Relaxed structures from a DFT study of the reaction Ir(C2H4)* → Ir* + C2H4* on Ir(111) precovered with 3.9 CO per nm²

They can include metastable forms and reference structures, such as a clean host or a free molecule. Learned potentials proposed many of the starting structures, and made any amorphous part.

A slab (C4Ir96O4), relaxed in rev-vdW-DF2 with the first 64 atoms held:
104
Lattice="10.9144 0 0 -5.4572 9.4522 0 0 0 27.5" pbc="T T F"
Ir 1.364 0.788 6
Ir 4.093 0.788 6
Ir 6.822 0.788 6
Ir 9.55 0.788 6
Ir 0 3.151 6
Ir 2.729 3.151 6
Ir 5.457 3.151 6
Ir 8.186 3.151 6
Ir -1.364 5.514 6
Ir 1.364 5.514 6
Ir 4.093 5.514 6
Ir 6.822 5.514 6
Ir -2.729 7.877 6
Ir 0 7.877 6
Ir 2.729 7.877 6
Ir 5.457 7.877 6
Ir 0 0 8.228
Ir 2.729 0 8.228
Ir 5.457 0 8.228
Ir 8.186 0 8.228
Ir -1.364 2.363 8.228
Ir 1.364 2.363 8.228
Ir 4.093 2.363 8.228
Ir 6.822 2.363 8.228
Ir -2.729 4.726 8.228
Ir 0 4.726 8.228
Ir 2.729 4.726 8.228
Ir 5.457 4.726 8.228
Ir -4.093 7.089 8.228
Ir -1.364 7.089 8.228
Ir 1.364 7.089 8.228
Ir 4.093 7.089 8.228
Ir 0 1.575 10.456
Ir 2.729 1.575 10.456
Ir 5.457 1.575 10.456
Ir 8.186 1.575 10.456
Ir -1.364 3.938 10.456
Ir 1.364 3.938 10.456
Ir 4.093 3.938 10.456
Ir 6.822 3.938 10.456
Ir -2.729 6.301 10.456
Ir 0 6.301 10.456
Ir 2.729 6.301 10.456
Ir 5.457 6.301 10.456
Ir -4.093 8.665 10.456
Ir -1.364 8.665 10.456
Ir 1.364 8.665 10.456
Ir 4.093 8.665 10.456
Ir 1.364 0.788 12.684
Ir 4.093 0.788 12.684
Ir 6.822 0.788 12.684
Ir 9.55 0.788 12.684
Ir 0 3.151 12.684
Ir 2.729 3.151 12.684
Ir 5.457 3.151 12.684
Ir 8.186 3.151 12.684
Ir -1.364 5.514 12.684
Ir 1.364 5.514 12.684
Ir 4.093 5.514 12.684
Ir 6.822 5.514 12.684
Ir -2.729 7.877 12.684
Ir 0 7.877 12.684
Ir 2.729 7.877 12.684
Ir 5.457 7.877 12.684
Ir 0.009 0.014 14.902
Ir 2.748 0.001 14.906
Ir 5.45 0.005 14.935
Ir 8.188 0.013 14.895
Ir 1.358 2.349 14.916
Ir 4.104 2.341 14.908
Ir -1.349 2.369 14.934
Ir 6.827 2.353 14.909
Ir -2.714 4.714 14.905
Ir -0.012 4.71 14.91
Ir 2.723 4.71 14.896
Ir 5.466 4.713 14.888
Ir -4.081 7.093 14.894
Ir -1.354 7.094 14.903
Ir 1.356 7.091 14.894
Ir 4.098 7.094 14.886
Ir 8.196 1.545 17.067
Ir 2.741 1.586 17.071
Ir 1.403 3.948 17.068
Ir 4.093 3.959 17.066
Ir 6.809 3.96 17.061
Ir -2.75 6.302 17.055
Ir 0.046 6.295 17.062
Ir 2.75 6.293 17.072
Ir 5.46 6.295 17.068
Ir -4.093 8.63 17.061
Ir 1.411 8.634 17.073
Ir 4.094 8.635 17.064
Ir 0.026 1.542 17.303
Ir 5.482 1.594 17.295
Ir -1.369 3.962 17.297
Ir -1.365 8.634 17.3
C 0.119 1.384 19.14
C 5.577 1.745 19.133
C -1.453 4.111 19.136
C -1.445 8.476 19.138
O 0.179 1.279 20.289
O 5.643 1.84 20.283
O -1.508 4.207 20.286
O -1.493 8.372 20.288
